Relaxed structures from a DFT study of Ir on Zr's site in ZrO2 (P21/c)

They can include metastable forms and reference structures, such as a clean host or a free molecule. Learned potentials proposed many of the starting structures, and made any amorphous part.

A periodic cell (IrO96Zr47, charge +1, net moment 2 μB), relaxed in HSE06:
144
Lattice="-4.2653 -10.3944 -5.2491 4.2653 -10.3944 5.2491 -11.1837 5.1972 5.2491" pbc="T T T"
Zr -3.365 -10.243 -3.729
O -4.926 -9.053 -2.779
O -4.477 -6.516 -2.497
O -4.498 -11.706 -2.436
O -7.746 -9.472 -1.854
O -2.575 -4.262 -1.871
O -2.598 -14.707 -1.831
O -2.605 -9.511 -1.834
Zr -6.059 -10.606 -1.51
Zr -6.036 -5.405 -1.513
Zr -3.807 -13.219 -1.09
Zr -8.947 -8.008 -1.099
Zr -3.799 -8.024 -1.116
O -2.108 -17.319 -0.795
O -7.265 -12.075 -0.769
O -2.095 -12.114 -0.788
O -12.403 -6.894 -0.779
O -7.247 -6.88 -0.78
O -2.105 -6.884 -0.788
O -0.242 -19.754 -0.23
O -0.219 -14.358 -0.124
O -5.378 -14.336 -0.111
O -10.507 -9.127 -0.127
O -5.365 -9.12 -0.128
O -0.248 -9.138 -0.126
O -0.225 -3.973 -0.113
O -10.539 -3.937 -0.12
O -5.341 -3.901 -0.147
O -4.925 -11.662 0.149
O -10.064 -6.462 0.116
O -4.919 -6.441 0.128
O -3.004 -3.453 0.714
O -3.045 -13.897 0.796
O -8.179 -8.704 0.781
O -3.039 -8.688 0.785
O -13.4 -3.504 0.78
O -8.188 -3.504 0.778
Zr -1.371 -17.98 1.113
Zr -6.486 -12.77 1.107
Zr -1.35 -12.783 1.097
Zr -11.623 -7.594 1.093
Zr -6.482 -7.565 1.104
Zr -1.354 -7.557 1.098
Zr -11.663 -2.388 1.093
Zr -6.485 -2.373 1.087
Zr -1.29 -2.337 1.117
Zr -4.253 -15.369 1.54
Zr 0.891 -15.392 1.521
Zr -9.387 -10.183 1.515
Zr -4.246 -10.168 1.526
Zr 0.828 -10.174 1.46
Zr -9.398 -4.98 1.524
Zr 0.899 -4.98 1.527
Zr -4.233 -4.934 1.494
Zr -4.246 0.215 1.526
O -2.543 -16.505 1.841
O -7.696 -11.309 1.849
O -2.525 -11.282 1.834
O -12.807 -6.102 1.845
O -7.695 -6.1 1.847
O -2.544 -6.068 1.823
O -7.695 -0.9 1.832
O -2.542 -0.894 1.842
O -5.823 -14.259 2.509
O -0.649 -14.237 2.503
O -10.962 -9.088 2.5
O -5.813 -9.058 2.506
O -0.608 -9.041 2.519
O -10.973 -3.864 2.501
O -5.815 -3.856 2.485
O -0.652 -3.841 2.51
O -5.821 1.337 2.5
O -5.378 -16.918 2.739
O -10.515 -11.772 2.73
O -0.191 -11.695 2.739
O -10.495 -6.548 2.744
O -10.525 -1.326 2.746
O -5.363 -1.326 2.733
O -5.36 -11.726 2.758
O -5.359 -6.516 2.763
O -0.235 -6.51 2.754
O -8.65 -14.681 3.377
O -3.482 -14.687 3.406
O -8.631 -9.5 3.403
O -3.472 -9.475 3.403
O 1.742 -9.488 3.419
O -8.638 -4.295 3.407
O -3.471 -4.249 3.369
O -8.636 0.904 3.407
Zr -6.94 -15.817 3.728
Zr -12.08 -10.635 3.712
Zr -6.937 -10.629 3.731
Zr -1.787 -10.613 3.729
Zr -12.088 -5.431 3.707
Zr -6.939 -5.418 3.725
Zr -1.801 -5.391 3.717
Zr -12.08 -0.221 3.726
Zr -6.941 -0.202 3.714
Zr 0.513 -13.174 4.116
Zr -9.839 -8.035 4.134
Zr -4.693 -8.013 4.148
Zr -9.853 -2.818 4.14
Zr -4.698 -2.802 4.138
Zr -9.859 -13.25 4.156
Zr -4.697 -13.214 4.156
Zr 0.413 -7.952 4.183
Zr -9.862 2.391 4.212
O 2.32 -11.963 4.398
O -8.156 -12.11 4.462
O -2.987 -12.084 4.459
O -8.144 -6.894 4.478
O -2.996 -6.869 4.469
O -8.153 -1.697 4.458
O -6.271 -9.13 5.134
O -1.126 -9.119 5.124
O -6.255 -3.933 5.12
O -10.978 -11.723 5.37
O -5.821 -11.666 5.378
O -0.636 -11.647 5.352
O -10.955 -6.469 5.363
O -5.82 -6.478 5.426
O -0.645 -6.474 5.367
O -10.954 -1.288 5.377
O -5.816 -1.263 5.357
O -10.78 3.728 5.592
O -9.076 -8.714 6.017
O -3.928 -8.702 6.023
O 1.207 -8.697 6.012
O -9.093 -3.526 6.03
O -3.925 -3.515 6.016
O -9.021 1.627 6.022
Zr -7.391 -7.618 6.341
Zr -7.401 -2.366 6.316
Zr -2.238 -7.585 6.352
Zr -5.13 -10.173 6.785
Zr -5.117 -4.967 6.758
O -8.586 -11.297 7.083
O -8.638 -6.128 7.098
O -3.467 -6.122 7.1
O -8.596 -0.929 7.097
O -6.8 -3.894 7.745
O -6.683 -9.013 7.761
O -6.375 -6.414 8.129
Ir -7.896 -5.301 8.731

A periodic cell (IrO96Zr47, net moment 1 μB), relaxed in HSE06:
144
Lattice="-4.2653 -10.3944 -5.2491 4.2653 -10.3944 5.2491 -11.1837 5.1972 5.2491" pbc="T T T"
Zr -3.373 -10.222 -3.737
O -4.931 -9.056 -2.758
O -4.493 -11.709 -2.458
O -4.473 -6.524 -2.5
O -2.585 -4.282 -1.857
O -2.598 -14.696 -1.838
O -7.752 -9.48 -1.843
O -2.605 -9.506 -1.834
Zr -6.057 -10.61 -1.512
Zr -6.03 -5.401 -1.52
Zr -3.81 -13.216 -1.099
Zr -8.948 -8.008 -1.098
Zr -3.802 -8.023 -1.111
O -2.106 -17.296 -0.785
O -7.264 -12.081 -0.771
O -2.097 -12.106 -0.788
O -12.393 -6.9 -0.788
O -7.247 -6.881 -0.78
O -2.102 -6.892 -0.791
O -0.248 -19.668 -0.172
O -5.379 -14.329 -0.119
O -0.219 -14.347 -0.125
O -10.511 -9.129 -0.126
O -5.372 -9.122 -0.123
O -0.242 -9.133 -0.124
O -0.225 -3.96 -0.122
O -10.534 -3.937 -0.123
O -5.349 -3.907 -0.135
O -4.927 -11.66 0.14
O -10.064 -6.461 0.12
O -4.916 -6.446 0.125
O -3.014 -3.463 0.743
O -3.045 -13.897 0.788
O -8.185 -8.698 0.786
O -3.047 -8.688 0.788
O -13.379 -3.505 0.784
O -8.189 -3.506 0.779
Zr -1.354 -17.989 1.101
Zr -6.493 -12.775 1.106
Zr -1.347 -12.78 1.101
Zr -11.633 -7.588 1.094
Zr -6.483 -7.567 1.101
Zr -1.351 -7.562 1.097
Zr -11.659 -2.384 1.091
Zr -6.483 -2.378 1.089
Zr -1.307 -2.327 1.088
Zr -4.244 -15.376 1.531
Zr 0.895 -15.383 1.524
Zr -9.393 -10.18 1.521
Zr -4.252 -10.171 1.528
Zr 0.847 -10.167 1.502
Zr -9.4 -4.979 1.525
Zr 0.898 -4.971 1.522
Zr -4.236 -4.942 1.502
Zr -4.247 0.219 1.525
O -2.537 -16.499 1.841
O -7.696 -11.3 1.846
O -2.542 -11.291 1.835
O -12.815 -6.098 1.841
O -7.698 -6.104 1.849
O -2.542 -6.072 1.823
O -7.695 -0.901 1.833
O -2.549 -0.892 1.855
O -5.817 -14.261 2.504
O -0.652 -14.244 2.499
O -10.963 -9.077 2.5
O -5.818 -9.057 2.507
O -0.654 -9.049 2.502
O -10.971 -3.864 2.501
O -5.817 -3.859 2.494
O -0.656 -3.845 2.502
O -5.82 1.337 2.499
O -5.37 -16.922 2.742
O -10.515 -11.758 2.738
O -0.216 -11.708 2.739
O -10.499 -6.541 2.75
O -0.225 -6.522 2.749
O -10.519 -1.331 2.745
O -5.365 -1.33 2.741
O -5.366 -11.729 2.755
O -5.36 -6.52 2.753
O -8.644 -14.685 3.389
O -3.479 -14.687 3.407
O -8.634 -9.494 3.41
O -3.484 -9.487 3.408
O 1.666 -9.487 3.408
O -8.634 -4.292 3.404
O -3.478 -4.268 3.387
O -8.638 0.906 3.406
Zr -6.938 -15.816 3.723
Zr -12.081 -10.629 3.717
Zr -6.942 -10.629 3.734
Zr -1.789 -10.614 3.729
Zr -12.088 -5.425 3.714
Zr -6.936 -5.418 3.725
Zr -1.788 -5.402 3.717
Zr -12.079 -0.221 3.725
Zr -6.943 -0.206 3.717
Zr 0.532 -13.158 4.132
Zr -9.838 -8.024 4.147
Zr -4.694 -8.014 4.148
Zr -9.849 -2.821 4.144
Zr -4.696 -2.81 4.148
Zr -9.873 -13.258 4.159
Zr -4.694 -13.216 4.152
Zr 0.448 -7.994 4.161
Zr -9.869 2.408 4.182
O 2.242 -11.992 4.437
O -8.155 -12.107 4.462
O -2.992 -12.087 4.462
O -8.146 -6.882 4.489
O -2.991 -6.882 4.458
O -8.15 -1.695 4.461
O -6.268 -9.131 5.134
O -1.123 -9.122 5.122
O -6.259 -3.937 5.127
O -10.966 -11.702 5.371
O -5.816 -11.665 5.375
O -0.653 -11.647 5.363
O -10.955 -6.466 5.373
O -5.809 -6.476 5.397
O -0.651 -6.464 5.368
O -10.954 -1.279 5.374
O -5.816 -1.264 5.366
O -10.809 3.781 5.527
O -9.077 -8.702 6.031
O -3.928 -8.698 6.026
O 1.203 -8.686 6.031
O -9.085 -3.526 6.023
O -3.933 -3.504 6.03
O -9.038 1.651 6.023
Zr -2.228 -7.58 6.344
Zr -7.397 -2.37 6.332
Zr -7.377 -7.598 6.358
Zr -5.129 -10.173 6.783
Zr -5.135 -4.982 6.774
O -8.581 -11.294 7.083
O -8.623 -6.13 7.125
O -3.448 -6.109 7.089
O -8.593 -0.92 7.095
O -6.692 -9.034 7.758
O -6.78 -3.878 7.752
O -6.304 -6.453 8.05
Ir -7.876 -5.311 8.761

A periodic cell (IrO96Zr47, charge -1), relaxed in HSE06:
144
Lattice="-4.2653 -10.3944 -5.2491 4.2653 -10.3944 5.2491 -11.1837 5.1972 5.2491" pbc="T T T"
Zr -3.372 -10.225 -3.74
O -4.935 -9.061 -2.746
O -4.469 -6.534 -2.505
O -4.502 -11.703 -2.442
O -2.591 -4.301 -1.853
O -2.601 -14.695 -1.836
O -7.763 -9.492 -1.831
O -2.601 -9.507 -1.832
Zr -6.06 -10.611 -1.509
Zr -6.023 -5.401 -1.528
Zr -3.813 -13.213 -1.101
Zr -8.948 -8.008 -1.097
Zr -3.801 -8.028 -1.113
O -2.1 -17.302 -0.788
O -7.264 -12.091 -0.775
O -2.1 -12.104 -0.789
O -12.38 -6.905 -0.79
O -7.239 -6.889 -0.79
O -2.099 -6.902 -0.797
O -0.223 -19.645 -0.141
O -5.38 -14.323 -0.124
O -0.223 -14.346 -0.125
O -10.507 -9.132 -0.125
O -5.378 -9.124 -0.121
O -0.234 -9.132 -0.119
O -0.224 -3.964 -0.127
O -10.526 -3.94 -0.123
O -5.353 -3.91 -0.134
O -4.933 -11.66 0.147
O -10.057 -6.463 0.123
O -4.912 -6.447 0.118
O -3.017 -3.466 0.749
O -3.048 -13.892 0.789
O -8.187 -8.691 0.793
O -3.058 -8.687 0.79
O -13.353 -3.518 0.785
O -8.191 -3.497 0.787
Zr -1.342 -18.006 1.091
Zr -6.499 -12.783 1.105
Zr -1.341 -12.776 1.1
Zr -11.635 -7.589 1.094
Zr -6.48 -7.567 1.097
Zr -1.351 -7.566 1.097
Zr -11.656 -2.388 1.089
Zr -6.478 -2.378 1.086
Zr -1.305 -2.316 1.071
Zr -4.237 -15.377 1.529
Zr 0.897 -15.385 1.52
Zr -9.395 -10.18 1.525
Zr -4.255 -10.175 1.531
Zr 0.869 -10.155 1.526
Zr -9.398 -4.981 1.526
Zr 0.9 -4.965 1.517
Zr -4.237 -4.942 1.497
Zr -4.247 0.224 1.522
O -2.526 -16.489 1.832
O -7.693 -11.297 1.84
O -2.549 -11.295 1.835
O -12.799 -6.095 1.846
O -7.688 -6.091 1.834
O -2.542 -6.071 1.818
O -7.689 -0.893 1.825
O -2.547 -0.882 1.848
O -5.812 -14.261 2.503
O -0.651 -14.248 2.493
O -10.96 -9.071 2.503
O -5.822 -9.057 2.505
O -0.713 -9.049 2.493
O -10.965 -3.864 2.504
O -5.816 -3.86 2.492
O -0.656 -3.841 2.497
O -5.823 1.341 2.501
O -5.362 -16.923 2.746
O -10.511 -11.744 2.742
O -0.219 -11.712 2.735
O -5.357 -6.524 2.745
O -0.226 -6.521 2.743
O -10.513 -1.334 2.745
O -5.366 -1.331 2.74
O -5.369 -11.732 2.758
O -10.487 -6.539 2.752
O -8.639 -14.69 3.394
O -3.479 -14.693 3.414
O -8.637 -9.505 3.412
O -3.496 -9.501 3.416
O 1.568 -9.478 3.431
O -8.635 -4.302 3.413
O -3.482 -4.275 3.389
O -8.64 0.908 3.402
Zr -6.937 -15.817 3.721
Zr -12.082 -10.631 3.72
Zr -6.945 -10.634 3.736
Zr -1.782 -10.609 3.724
Zr -12.08 -5.426 3.72
Zr -6.933 -5.424 3.723
Zr -1.786 -5.401 3.713
Zr -12.075 -0.224 3.723
Zr -6.945 -0.202 3.714
Zr 0.553 -13.151 4.133
Zr -4.696 -8.016 4.147
Zr -9.845 -2.821 4.148
Zr -4.699 -2.816 4.15
Zr -9.884 -13.275 4.164
Zr -4.69 -13.216 4.153
Zr -9.835 -8.024 4.15
Zr 0.441 -8.003 4.156
Zr -9.879 2.424 4.173
O 2.247 -12.023 4.415
O -2.988 -6.89 4.448
O -8.151 -12.113 4.461
O -2.988 -12.092 4.458
O -8.123 -6.914 4.457
O -8.144 -1.696 4.45
O -6.262 -9.141 5.131
O -1.134 -9.122 5.129
O -6.262 -3.941 5.119
O -10.958 -11.696 5.369
O -5.811 -11.669 5.375
O -0.65 -11.645 5.362
O -10.957 -6.467 5.37
O -5.805 -6.475 5.382
O -0.664 -6.448 5.375
O -10.951 -1.279 5.371
O -5.812 -1.263 5.365
O -10.765 3.736 5.59
O -9.075 -8.712 6.029
O -3.934 -8.687 6.031
O -9.084 -3.503 6.03
O -3.939 -3.505 6.033
O -9.02 1.636 6.022
O 1.188 -8.664 6.059
Zr -2.228 -7.574 6.345
Zr -7.387 -2.364 6.336
Zr -7.371 -7.593 6.366
Zr -5.129 -10.171 6.782
Zr -5.153 -4.994 6.785
O -8.621 -6.136 7.036
O -8.578 -11.3 7.08
O -3.432 -6.095 7.081
O -8.59 -0.915 7.095
O -6.758 -3.845 7.728
O -6.704 -9.052 7.755
O -6.24 -6.488 8.031
Ir -7.895 -5.291 8.696

A periodic cell (IrO96Zr47, charge +1, net moment 2 μB), relaxed in DD-r2SCAN (20.6% exact exchange):
144
Lattice="-4.2734 -10.3983 -5.2344 4.2734 -10.3983 5.2344 -11.1317 5.1992 5.2344" pbc="T T T"
Zr -3.376 -10.251 -3.718
O -4.935 -9.059 -2.76
O -4.468 -6.525 -2.496
O -4.49 -11.716 -2.436
O -2.619 -14.739 -1.803
O -7.751 -9.503 -1.827
O -2.624 -9.538 -1.808
O -2.592 -4.286 -1.845
Zr -6.048 -10.609 -1.503
Zr -6.026 -5.406 -1.51
Zr -3.805 -13.22 -1.085
Zr -8.93 -8.009 -1.095
Zr -3.797 -8.023 -1.11
O -2.089 -17.354 -0.813
O -7.233 -12.105 -0.783
O -2.078 -12.144 -0.805
O -12.357 -6.922 -0.796
O -7.215 -6.909 -0.796
O -2.089 -6.911 -0.803
O -0.26 -19.756 -0.215
O -0.23 -14.365 -0.116
O -5.373 -14.345 -0.104
O -10.488 -9.135 -0.12
O -5.36 -9.129 -0.119
O -0.258 -9.144 -0.118
O -0.235 -3.975 -0.106
O -10.52 -3.943 -0.112
O -5.337 -3.909 -0.137
O -4.905 -11.668 0.143
O -10.031 -6.464 0.111
O -4.899 -6.446 0.122
O -3.01 -3.441 0.731
O -3.053 -13.88 0.816
O -8.173 -8.687 0.8
O -3.047 -8.671 0.804
O -13.38 -3.484 0.799
O -8.181 -3.486 0.796
Zr -1.359 -17.999 1.107
Zr -6.465 -12.783 1.106
Zr -1.342 -12.796 1.096
Zr -11.588 -7.603 1.092
Zr -6.461 -7.577 1.102
Zr -1.347 -7.568 1.097
Zr -11.628 -2.396 1.091
Zr -6.464 -2.383 1.085
Zr -1.285 -2.345 1.113
Zr -4.237 -15.384 1.536
Zr 0.891 -15.403 1.518
Zr -9.359 -10.194 1.513
Zr -4.232 -10.18 1.524
Zr 0.827 -10.185 1.458
Zr -9.37 -4.989 1.521
Zr 0.898 -4.989 1.524
Zr -4.22 -4.946 1.493
Zr -4.232 0.207 1.524
O -2.514 -16.493 1.815
O -7.653 -11.292 1.826
O -2.495 -11.264 1.809
O -12.753 -6.084 1.82
O -7.653 -6.084 1.825
O -2.515 -6.052 1.801
O -7.653 -0.881 1.808
O -2.517 -0.879 1.824
O -5.806 -14.266 2.509
O -0.648 -14.244 2.504
O -10.932 -9.091 2.5
O -5.798 -9.062 2.508
O -0.605 -9.048 2.519
O -10.943 -3.865 2.501
O -5.8 -3.859 2.488
O -0.651 -3.843 2.51
O -5.804 1.336 2.5
O -5.347 -16.93 2.727
O -10.469 -11.78 2.718
O -5.329 -11.735 2.745
O -0.176 -11.705 2.729
O -10.452 -6.554 2.731
O -5.328 -6.522 2.75
O -0.219 -6.519 2.742
O -10.48 -1.332 2.734
O -5.333 -1.332 2.722
O -8.631 -14.712 3.39
O -3.477 -14.719 3.417
O -8.613 -9.528 3.415
O -3.469 -9.504 3.415
O 1.738 -9.515 3.427
O -8.62 -4.32 3.418
O -3.468 -4.277 3.382
O -8.618 0.878 3.418
Zr -6.907 -15.82 3.72
Zr -12.034 -10.635 3.704
Zr -6.904 -10.629 3.722
Zr -1.769 -10.615 3.721
Zr -12.043 -5.429 3.698
Zr -6.906 -5.416 3.715
Zr -1.782 -5.391 3.708
Zr -12.032 -0.218 3.718
Zr -6.908 -0.2 3.706
Zr -9.819 -13.25 4.146
Zr -4.671 -13.217 4.145
Zr 0.523 -13.178 4.109
Zr -9.8 -8.034 4.125
Zr -4.668 -8.013 4.139
Zr -9.813 -2.816 4.129
Zr -4.672 -2.801 4.129
Zr 0.427 -7.954 4.171
Zr -9.82 2.394 4.197
O -8.102 -12.139 4.432
O -2.948 -12.115 4.428
O 2.333 -11.988 4.374
O -2.957 -6.897 4.438
O -8.099 -1.722 4.429
O -8.093 -6.916 4.452
O -6.244 -9.138 5.127
O -1.111 -9.128 5.116
O -6.228 -3.939 5.116
O -10.921 -11.722 5.35
O -0.611 -11.653 5.334
O -10.9 -6.471 5.343
O -0.619 -6.476 5.348
O -5.775 -1.264 5.339
O -5.78 -11.671 5.358
O -5.778 -6.481 5.406
O -10.897 -1.287 5.358
O -10.732 3.739 5.56
O -9.048 -8.695 6.021
O -3.913 -8.686 6.027
O 1.209 -8.683 6.016
O -9.06 -3.512 6.034
O -3.912 -3.495 6.023
O -8.991 1.648 6.025
Zr -7.347 -7.627 6.327
Zr -2.209 -7.595 6.336
Zr -7.356 -2.374 6.301
Zr -5.083 -4.977 6.745
Zr -5.093 -10.186 6.767
O -8.52 -11.279 7.045
O -8.577 -6.116 7.071
O -3.415 -6.104 7.063
O -8.531 -0.909 7.06
O -6.644 -9.018 7.747
O -6.761 -3.893 7.735
O -6.324 -6.419 8.098
Ir -7.844 -5.305 8.713

A periodic cell (IrO96Zr47, net moment 1 μB), relaxed in DD-r2SCAN (20.6% exact exchange):
144
Lattice="-4.2734 -10.3983 -5.2344 4.2734 -10.3983 5.2344 -11.1317 5.1992 5.2344" pbc="T T T"
Zr -3.382 -10.23 -3.726
O -4.939 -9.061 -2.741
O -4.484 -11.718 -2.46
O -4.464 -6.533 -2.499
O -2.618 -14.727 -1.81
O -7.756 -9.51 -1.815
O -2.624 -9.533 -1.808
O -2.604 -4.307 -1.829
Zr -6.046 -10.611 -1.507
Zr -6.02 -5.402 -1.516
Zr -3.807 -13.217 -1.094
Zr -8.931 -8.009 -1.094
Zr -3.8 -8.022 -1.105
O -2.088 -17.328 -0.801
O -7.231 -12.111 -0.785
O -2.08 -12.136 -0.805
O -12.347 -6.928 -0.805
O -7.215 -6.909 -0.797
O -2.085 -6.92 -0.807
O -0.262 -19.669 -0.162
O -0.23 -14.353 -0.116
O -5.373 -14.338 -0.111
O -10.492 -9.136 -0.118
O -5.367 -9.13 -0.114
O -0.251 -9.139 -0.116
O -0.234 -3.961 -0.114
O -10.515 -3.942 -0.115
O -5.345 -3.914 -0.127
O -4.906 -11.665 0.134
O -10.031 -6.464 0.115
O -4.896 -6.45 0.119
O -3.053 -13.88 0.808
O -8.178 -8.681 0.805
O -3.055 -8.67 0.808
O -13.358 -3.483 0.804
O -8.182 -3.487 0.797
O -3.021 -3.449 0.761
Zr -1.344 -18.006 1.097
Zr -6.471 -12.787 1.104
Zr -1.339 -12.791 1.1
Zr -11.597 -7.597 1.093
Zr -6.462 -7.578 1.099
Zr -1.343 -7.572 1.095
Zr -11.623 -2.392 1.09
Zr -6.462 -2.387 1.088
Zr -1.302 -2.335 1.085
Zr -4.229 -15.389 1.527
Zr 0.895 -15.394 1.521
Zr -9.365 -10.19 1.519
Zr -4.237 -10.182 1.525
Zr 0.847 -10.176 1.502
Zr -9.371 -4.988 1.522
Zr -4.222 -4.953 1.5
Zr 0.896 -4.98 1.52
Zr -4.232 0.211 1.522
O -2.508 -16.486 1.816
O -7.652 -11.282 1.823
O -2.513 -11.272 1.811
O -12.76 -6.079 1.816
O -7.656 -6.086 1.827
O -2.512 -6.055 1.801
O -7.652 -0.881 1.81
O -2.523 -0.876 1.836
O -5.8 -14.267 2.505
O -0.651 -14.251 2.499
O -10.933 -9.079 2.501
O -5.802 -9.061 2.508
O -0.651 -9.055 2.504
O -10.94 -3.865 2.501
O -5.801 -3.861 2.495
O -0.655 -3.846 2.502
O -5.803 1.337 2.499
O -5.338 -16.933 2.73
O -10.469 -11.764 2.726
O -5.335 -11.737 2.742
O -0.201 -11.718 2.728
O -10.455 -6.546 2.737
O -5.329 -6.527 2.74
O -0.208 -6.53 2.736
O -10.473 -1.336 2.733
O -5.335 -1.335 2.73
O -8.624 -14.715 3.403
O -3.475 -14.719 3.418
O -8.615 -9.52 3.422
O -3.481 -9.516 3.42
O 1.66 -9.512 3.419
O -8.615 -4.317 3.413
O -3.474 -4.296 3.4
O -8.619 0.88 3.417
Zr -6.905 -15.819 3.714
Zr -12.034 -10.628 3.709
Zr -6.908 -10.628 3.724
Zr -1.771 -10.615 3.72
Zr -12.041 -5.423 3.706
Zr -6.902 -5.416 3.716
Zr -1.768 -5.401 3.708
Zr -12.031 -0.217 3.716
Zr -6.909 -0.204 3.709
Zr -9.832 -13.257 4.148
Zr -4.669 -13.219 4.142
Zr 0.539 -13.163 4.123
Zr -9.799 -8.022 4.138
Zr -4.668 -8.013 4.138
Zr 0.462 -7.996 4.15
Zr -9.809 -2.819 4.133
Zr -4.67 -2.808 4.139
Zr -9.825 2.41 4.167
O -8.1 -12.135 4.432
O -2.953 -12.117 4.43
O 2.255 -12.016 4.412
O -2.951 -6.91 4.427
O -8.095 -1.72 4.431
O -8.094 -6.904 4.464
O -6.24 -9.138 5.127
O -1.108 -9.13 5.115
O -6.231 -3.942 5.121
O -0.627 -11.653 5.345
O -0.624 -6.466 5.349
O -5.773 -1.264 5.347
O -10.908 -11.701 5.351
O -5.774 -11.669 5.355
O -10.898 -6.466 5.354
O -5.767 -6.478 5.376
O -10.897 -1.278 5.354
O -10.763 3.795 5.492
O -9.047 -8.683 6.036
O -3.913 -8.68 6.031
O 1.205 -8.67 6.036
O -9.051 -3.51 6.026
O -3.919 -3.483 6.037
O -9.008 1.673 6.028
Zr -7.33 -7.608 6.343
Zr -2.197 -7.589 6.329
Zr -7.351 -2.378 6.317
Zr -5.092 -10.186 6.764
Zr -5.099 -4.99 6.759
O -8.514 -11.276 7.044
O -8.556 -6.114 7.099
O -3.395 -6.09 7.05
O -8.527 -0.9 7.058
O -6.653 -9.041 7.743
O -6.738 -3.877 7.739
O -6.247 -6.464 8.021
Ir -7.819 -5.319 8.743

A periodic cell (IrO96Zr47, charge -1), relaxed in DD-r2SCAN (20.6% exact exchange):
144
Lattice="-4.2734 -10.3983 -5.2344 4.2734 -10.3983 5.2344 -11.1317 5.1992 5.2344" pbc="T T T"
Zr -3.382 -10.233 -3.727
O -4.943 -9.065 -2.728
O -4.461 -6.541 -2.503
O -4.495 -11.711 -2.441
O -2.621 -14.725 -1.807
O -7.768 -9.521 -1.804
O -2.62 -9.534 -1.804
O -2.611 -4.324 -1.825
Zr -6.05 -10.612 -1.502
Zr -6.014 -5.401 -1.522
Zr -3.811 -13.213 -1.095
Zr -8.931 -8.008 -1.092
Zr -3.8 -8.026 -1.106
O -2.082 -17.335 -0.804
O -7.233 -12.119 -0.789
O -2.083 -12.132 -0.805
O -12.335 -6.932 -0.806
O -7.207 -6.917 -0.805
O -2.083 -6.929 -0.812
O -0.234 -19.65 -0.129
O -0.234 -14.352 -0.116
O -5.376 -14.332 -0.115
O -10.487 -9.138 -0.117
O -5.373 -9.132 -0.11
O -0.245 -9.138 -0.111
O -0.234 -3.967 -0.118
O -10.507 -3.945 -0.114
O -5.35 -3.916 -0.125
O -4.913 -11.664 0.142
O -10.024 -6.464 0.118
O -4.893 -6.45 0.114
O -3.056 -13.874 0.81
O -8.18 -8.672 0.813
O -3.066 -8.668 0.811
O -13.332 -3.495 0.806
O -8.185 -3.477 0.806
O -3.025 -3.45 0.767
Zr -1.334 -18.022 1.089
Zr -6.478 -12.794 1.105
Zr -1.334 -12.788 1.099
Zr -11.599 -7.597 1.093
Zr -6.46 -7.577 1.097
Zr -1.345 -7.575 1.096
Zr -11.62 -2.394 1.089
Zr -6.457 -2.386 1.085
Zr -1.3 -2.323 1.069
Zr -4.222 -15.39 1.526
Zr 0.896 -15.396 1.518
Zr -9.367 -10.189 1.523
Zr -4.241 -10.185 1.529
Zr 0.867 -10.164 1.523
Zr -9.37 -4.989 1.524
Zr -4.224 -4.952 1.496
Zr 0.898 -4.974 1.516
Zr -4.233 0.217 1.52
O -2.498 -16.475 1.808
O -7.65 -11.278 1.817
O -2.521 -11.277 1.812
O -12.744 -6.075 1.822
O -7.645 -6.072 1.812
O -2.514 -6.052 1.797
O -7.646 -0.871 1.801
O -2.522 -0.865 1.829
O -5.795 -14.266 2.505
O -0.65 -14.253 2.495
O -10.93 -9.072 2.505
O -5.807 -9.06 2.507
O -0.709 -9.052 2.495
O -10.934 -3.865 2.505
O -5.801 -3.861 2.494
O -0.655 -3.842 2.498
O -5.806 1.342 2.502
O -5.332 -16.933 2.734
O -10.465 -11.748 2.731
O -5.339 -11.74 2.746
O -0.205 -11.72 2.724
O -10.444 -6.544 2.74
O -5.326 -6.529 2.733
O -0.21 -6.527 2.732
O -10.468 -1.338 2.733
O -5.336 -1.336 2.729
O -8.619 -14.718 3.407
O -3.475 -14.724 3.426
O -8.619 -9.531 3.424
O -3.493 -9.528 3.429
O 1.562 -9.502 3.437
O -8.617 -4.327 3.423
O -3.478 -4.301 3.402
O -8.621 0.884 3.413
Zr -6.904 -15.819 3.713
Zr -12.035 -10.631 3.713
Zr -6.912 -10.633 3.728
Zr -1.765 -10.61 3.716
Zr -12.034 -5.423 3.711
Zr -6.9 -5.422 3.715
Zr -1.767 -5.4 3.705
Zr -12.028 -0.219 3.715
Zr -6.911 -0.199 3.706
Zr -4.665 -13.218 4.143
Zr 0.56 -13.154 4.125
Zr -9.795 -8.021 4.141
Zr -4.671 -8.014 4.138
Zr 0.454 -8.004 4.145
Zr -9.805 -2.818 4.137
Zr -4.674 -2.813 4.141
Zr -9.843 -13.272 4.154
Zr -9.836 2.426 4.162
O -8.098 -12.139 4.432
O -2.949 -12.122 4.427
O 2.262 -12.046 4.391
O -8.071 -6.938 4.429
O -2.948 -6.916 4.418
O -8.09 -1.72 4.42
O -6.234 -9.147 5.125
O -1.12 -9.129 5.122
O -6.235 -3.946 5.114
O -0.624 -11.65 5.344
O -5.77 -1.262 5.347
O -10.902 -11.695 5.351
O -5.769 -11.673 5.356
O -10.901 -6.467 5.351
O -5.764 -6.476 5.363
O -0.637 -6.45 5.355
O -10.895 -1.277 5.352
O -10.713 3.744 5.563
O -9.045 -8.693 6.033
O -3.919 -8.668 6.036
O -9.052 -3.486 6.032
O -3.925 -3.484 6.039
O -8.988 1.655 6.026
O 1.19 -8.649 6.062
Zr -2.199 -7.582 6.329
Zr -7.343 -2.371 6.321
Zr -7.327 -7.602 6.352
Zr -5.093 -10.182 6.764
Zr -5.117 -5 6.771
O -8.512 -11.281 7.043
O -8.558 -6.119 7.004
O -3.382 -6.075 7.044
O -8.525 -0.895 7.06
O -6.665 -9.055 7.742
O -6.716 -3.84 7.717
O -6.188 -6.495 8.005
Ir -7.842 -5.295 8.677
